Relaxed structures from a DFT study of WO(CH3)Cl3 adsorbed on W(110)

They can include metastable forms and reference structures, such as a clean host or a free molecule. Learned potentials proposed many of the starting structures, and made any amorphous part.

A slab (CCl3H3OW65), relaxed in rev-vdW-DF2 with the first 32 atoms held:
73
Lattice="10.9878 0 0 -3.6626 10.3594 0 0 0 25" pbc="T T F"
W 0 0 6
W 2.747 0 6
W 5.494 0 6
W 8.241 0 6
W -0.916 2.59 6
W 1.831 2.59 6
W 4.578 2.59 6
W 7.325 2.59 6
W -1.831 5.18 6
W 0.916 5.18 6
W 3.663 5.18 6
W 6.41 5.18 6
W -2.747 7.769 6
W 0 7.769 6
W 2.747 7.769 6
W 5.494 7.769 6
W 0.916 1.295 8.243
W 3.663 1.295 8.243
W 6.41 1.295 8.243
W 9.156 1.295 8.243
W 0 3.885 8.243
W 2.747 3.885 8.243
W 5.494 3.885 8.243
W 8.241 3.885 8.243
W -0.916 6.475 8.243
W 1.831 6.475 8.243
W 4.578 6.475 8.243
W 7.325 6.475 8.243
W -1.831 9.064 8.243
W 0.916 9.064 8.243
W 3.663 9.064 8.243
W 6.41 9.064 8.243
W 2.719 0.023 10.493
W -0.905 2.582 10.518
W 1.824 2.603 10.503
W 4.58 2.59 10.473
W 7.338 2.576 10.496
W -1.815 5.175 10.489
W 0.94 5.205 10.466
W 3.67 5.181 10.49
W 6.429 5.162 10.485
W -2.747 7.769 10.484
W -0.001 7.777 10.487
W 2.746 7.771 10.468
W 5.491 7.761 10.488
W 4.557 10.335 10.47
W 1.824 10.358 10.488
W 7.311 10.354 10.489
W 3.656 1.296 12.644
W 5.507 3.891 12.638
W -0.956 6.522 12.647
W 4.612 6.487 12.632
W 7.332 6.463 12.647
W 6.449 9.017 12.645
W 0.88 9.052 12.633
W 9.143 1.229 12.695
W 6.316 1.319 12.656
W 2.844 3.858 12.657
W 0 3.964 12.693
W 1.81 6.522 12.657
W 3.684 9.023 12.662
W -1.842 9.073 12.659
W 8.289 3.864 12.789
W 0.896 1.279 12.911
Cl 7.425 0.273 14.606
Cl 1.751 4.908 14.606
W -0.843 2.579 14.725
O 0.749 1.537 14.821
Cl 8.074 3.815 15.255
C -0.69 2.692 16.897
H 0.248 2.221 17.219
H -0.707 3.746 17.22
H 9.446 2.176 17.371

A slab (CCl3H3OW65), relaxed in rev-vdW-DF2 with the first 32 atoms held:
73
Lattice="10.9878 0 0 -3.6626 10.3594 0 0 0 25" pbc="T T F"
W 0 0 6
W 2.747 0 6
W 5.494 0 6
W 8.241 0 6
W -0.916 2.59 6
W 1.831 2.59 6
W 4.578 2.59 6
W 7.325 2.59 6
W -1.831 5.18 6
W 0.916 5.18 6
W 3.663 5.18 6
W 6.41 5.18 6
W -2.747 7.769 6
W 0 7.769 6
W 2.747 7.769 6
W 5.494 7.769 6
W 0.916 1.295 8.243
W 3.663 1.295 8.243
W 6.41 1.295 8.243
W 9.156 1.295 8.243
W 0 3.885 8.243
W 2.747 3.885 8.243
W 5.494 3.885 8.243
W 8.241 3.885 8.243
W -0.916 6.475 8.243
W 1.831 6.475 8.243
W 4.578 6.475 8.243
W 7.325 6.475 8.243
W -1.831 9.064 8.243
W 0.916 9.064 8.243
W 3.663 9.064 8.243
W 6.41 9.064 8.243
W 5.499 0.004 10.49
W 8.236 0.01 10.496
W 10.985 0.004 10.487
W 1.826 2.577 10.471
W 4.559 2.6 10.497
W 7.315 2.588 10.484
W 10.067 2.593 10.488
W 0.916 5.162 10.499
W 3.644 5.191 10.497
W 6.397 5.184 10.489
W 9.153 5.183 10.495
W -2.733 7.764 10.486
W 0.014 7.772 10.481
W 2.771 7.768 10.473
W 5.504 7.775 10.477
W -0.913 10.357 10.481
W 0.893 1.267 12.646
W 3.652 1.252 12.642
W 0.036 3.826 12.638
W 5.512 3.891 12.627
W 7.315 6.512 12.64
W 0.899 9.062 12.645
W 6.465 9.054 12.622
W 6.346 1.343 12.684
W 9.174 1.265 12.668
W 8.197 3.92 12.664
W -0.907 6.502 12.697
W 1.85 6.494 12.705
W 4.595 6.538 12.749
W -1.824 9.05 12.658
W 3.657 9.091 12.652
W 2.717 3.835 12.8
Cl 7.64 0.447 14.617
Cl -1.248 4.742 14.582
O 2.756 3.934 14.856
W 2.99 5.732 14.897
Cl 5.091 6.691 15.357
H 0.687 6.49 16.209
H 1.832 7.856 16.174
C 1.752 6.762 16.273
H 2.131 6.463 17.273

A slab (CCl3H3OW65), relaxed in rev-vdW-DF2 with the first 32 atoms held:
73
Lattice="10.9878 0 0 -3.6626 10.3594 0 0 0 25" pbc="T T F"
W 0 0 6
W 2.747 0 6
W 5.494 0 6
W 8.241 0 6
W -0.916 2.59 6
W 1.831 2.59 6
W 4.578 2.59 6
W 7.325 2.59 6
W -1.831 5.18 6
W 0.916 5.18 6
W 3.663 5.18 6
W 6.41 5.18 6
W -2.747 7.769 6
W 0 7.769 6
W 2.747 7.769 6
W 5.494 7.769 6
W 0.916 1.295 8.243
W 3.663 1.295 8.243
W 6.41 1.295 8.243
W 9.156 1.295 8.243
W 0 3.885 8.243
W 2.747 3.885 8.243
W 5.494 3.885 8.243
W 8.241 3.885 8.243
W -0.916 6.475 8.243
W 1.831 6.475 8.243
W 4.578 6.475 8.243
W 7.325 6.475 8.243
W -1.831 9.064 8.243
W 0.916 9.064 8.243
W 3.663 9.064 8.243
W 6.41 9.064 8.243
W 2.735 0.003 10.486
W 8.221 0.012 10.5
W 10.963 0.013 10.5
W -0.916 2.589 10.477
W 1.835 2.586 10.487
W 4.595 2.582 10.503
W 7.321 2.589 10.5
W -1.817 5.215 10.451
W 0.922 5.173 10.484
W 3.68 5.166 10.494
W 6.42 5.181 10.506
W 0.002 7.778 10.496
W 2.749 7.76 10.48
W 5.497 7.774 10.495
W 8.227 7.786 10.48
W 1.824 10.35 10.481
W 0.907 1.301 12.642
W 3.621 1.283 12.639
W 0.015 3.897 12.642
W 2.758 3.884 12.639
W 8.349 3.881 12.613
W -0.907 6.482 12.62
W 4.515 6.501 12.63
W 0.884 9.043 12.619
W 3.649 9.028 12.645
W 6.395 9.041 12.648
W 6.377 1.231 12.741
W 1.828 6.458 12.663
W 7.3 6.48 12.715
W -1.863 9.054 12.653
W 9.126 1.312 12.808
W 5.506 3.843 12.856
O 7.18 4.873 14.012
H 4.604 4.272 14.598
W 7.327 2.928 14.845
Cl 6.163 0.819 15.197
Cl 9.263 1.31 15.244
C 5.329 3.701 15.317
H 4.667 2.973 15.801
H 5.569 4.535 15.998
Cl 8.323 4.026 16.644

A slab (CCl3H3OW65), relaxed in rev-vdW-DF2 with the first 32 atoms held:
73
Lattice="10.9878 0 0 -3.6626 10.3594 0 0 0 25" pbc="T T F"
W 0 0 6
W 2.747 0 6
W 5.494 0 6
W 8.241 0 6
W -0.916 2.59 6
W 1.831 2.59 6
W 4.578 2.59 6
W 7.325 2.59 6
W -1.831 5.18 6
W 0.916 5.18 6
W 3.663 5.18 6
W 6.41 5.18 6
W -2.747 7.769 6
W 0 7.769 6
W 2.747 7.769 6
W 5.494 7.769 6
W 0.916 1.295 8.243
W 3.663 1.295 8.243
W 6.41 1.295 8.243
W 9.156 1.295 8.243
W 0 3.885 8.243
W 2.747 3.885 8.243
W 5.494 3.885 8.243
W 8.241 3.885 8.243
W -0.916 6.475 8.243
W 1.831 6.475 8.243
W 4.578 6.475 8.243
W 7.325 6.475 8.243
W -1.831 9.064 8.243
W 0.916 9.064 8.243
W 3.663 9.064 8.243
W 6.41 9.064 8.243
W 2.729 0.006 10.493
W 5.49 0.001 10.495
W 1.819 2.6 10.499
W 4.559 2.597 10.495
W 7.301 2.568 10.453
W 10.065 2.59 10.494
W -1.827 5.178 10.505
W 0.919 5.186 10.513
W 3.67 5.185 10.49
W 6.411 5.164 10.497
W -2.734 7.759 10.51
W 0.02 7.784 10.464
W 2.761 7.767 10.486
W 5.505 7.76 10.482
W 4.581 10.349 10.477
W 7.323 10.349 10.466
W 6.407 1.272 12.613
W 9.145 1.25 12.636
W 4.604 6.485 12.646
W 0.937 9.095 12.623
W 6.4 9.105 12.637
W 0.91 1.277 12.683
W 3.705 1.264 12.654
W 8.214 3.789 12.671
W -0.107 3.891 12.748
W 2.766 3.872 12.686
W 5.47 3.916 12.715
W 1.846 6.462 12.698
W 7.324 6.541 12.711
W -0.843 6.563 12.676
W 3.681 9.048 12.652
W -1.817 9.142 12.658
O -2.361 6.86 14.269
Cl 1.337 2.931 14.583
W -1.756 5.03 14.705
Cl 6.967 3.911 14.973
Cl 0.447 6.326 14.982
H 9.464 2.925 16.434
C -1.278 3.999 16.512
H -0.242 4.104 16.864
H 9.037 4.424 17.285

A slab (CCl3H3OW65), relaxed in rev-vdW-DF2 with the first 32 atoms held:
73
Lattice="10.9878 0 0 -3.6626 10.3594 0 0 0 25" pbc="T T F"
W 0 0 6
W 2.747 0 6
W 5.494 0 6
W 8.241 0 6
W -0.916 2.59 6
W 1.831 2.59 6
W 4.578 2.59 6
W 7.325 2.59 6
W -1.831 5.18 6
W 0.916 5.18 6
W 3.663 5.18 6
W 6.41 5.18 6
W -2.747 7.769 6
W 0 7.769 6
W 2.747 7.769 6
W 5.494 7.769 6
W 0.916 1.295 8.243
W 3.663 1.295 8.243
W 6.41 1.295 8.243
W 9.156 1.295 8.243
W 0 3.885 8.243
W 2.747 3.885 8.243
W 5.494 3.885 8.243
W 8.241 3.885 8.243
W -0.916 6.475 8.243
W 1.831 6.475 8.243
W 4.578 6.475 8.243
W 7.325 6.475 8.243
W -1.831 9.064 8.243
W 0.916 9.064 8.243
W 3.663 9.064 8.243
W 6.41 9.064 8.243
W 2.761 0.008 10.482
W 5.49 0.002 10.49
W 1.832 2.602 10.473
W 4.58 2.595 10.494
W 7.309 2.58 10.489
W 10.064 2.594 10.479
W 0.918 5.185 10.494
W 3.666 5.181 10.486
W 6.411 5.18 10.506
W 9.129 5.161 10.467
W -2.737 7.76 10.508
W -0.01 7.799 10.507
W 2.737 7.777 10.505
W 5.503 7.759 10.502
W -3.655 10.355 10.475
W 4.57 10.358 10.481
W 0.889 1.349 12.618
W 3.673 1.309 12.627
W 9.138 1.276 12.627
W -0.953 6.431 12.623
W 6.368 9.085 12.614
W 6.392 1.274 12.653
W 0.061 3.829 12.666
W 2.746 3.909 12.657
W 5.504 3.9 12.659
W 8.221 3.896 12.668
W 1.877 6.428 12.693
W 4.564 6.476 12.66
W 3.642 9.064 12.654
W 7.327 6.532 12.809
W 0.877 9.045 12.759
W -1.854 9.147 12.781
O 0.523 7.317 14.006
H -2.372 10.354 14.384
Cl -1.171 4.521 14.684
W -1.397 7.648 14.865
C -2.192 9.581 15.239
Cl 7.464 6.685 15.371
H -3.185 9.512 15.713
H -1.487 10.132 15.879
Cl -0.23 7.679 16.885
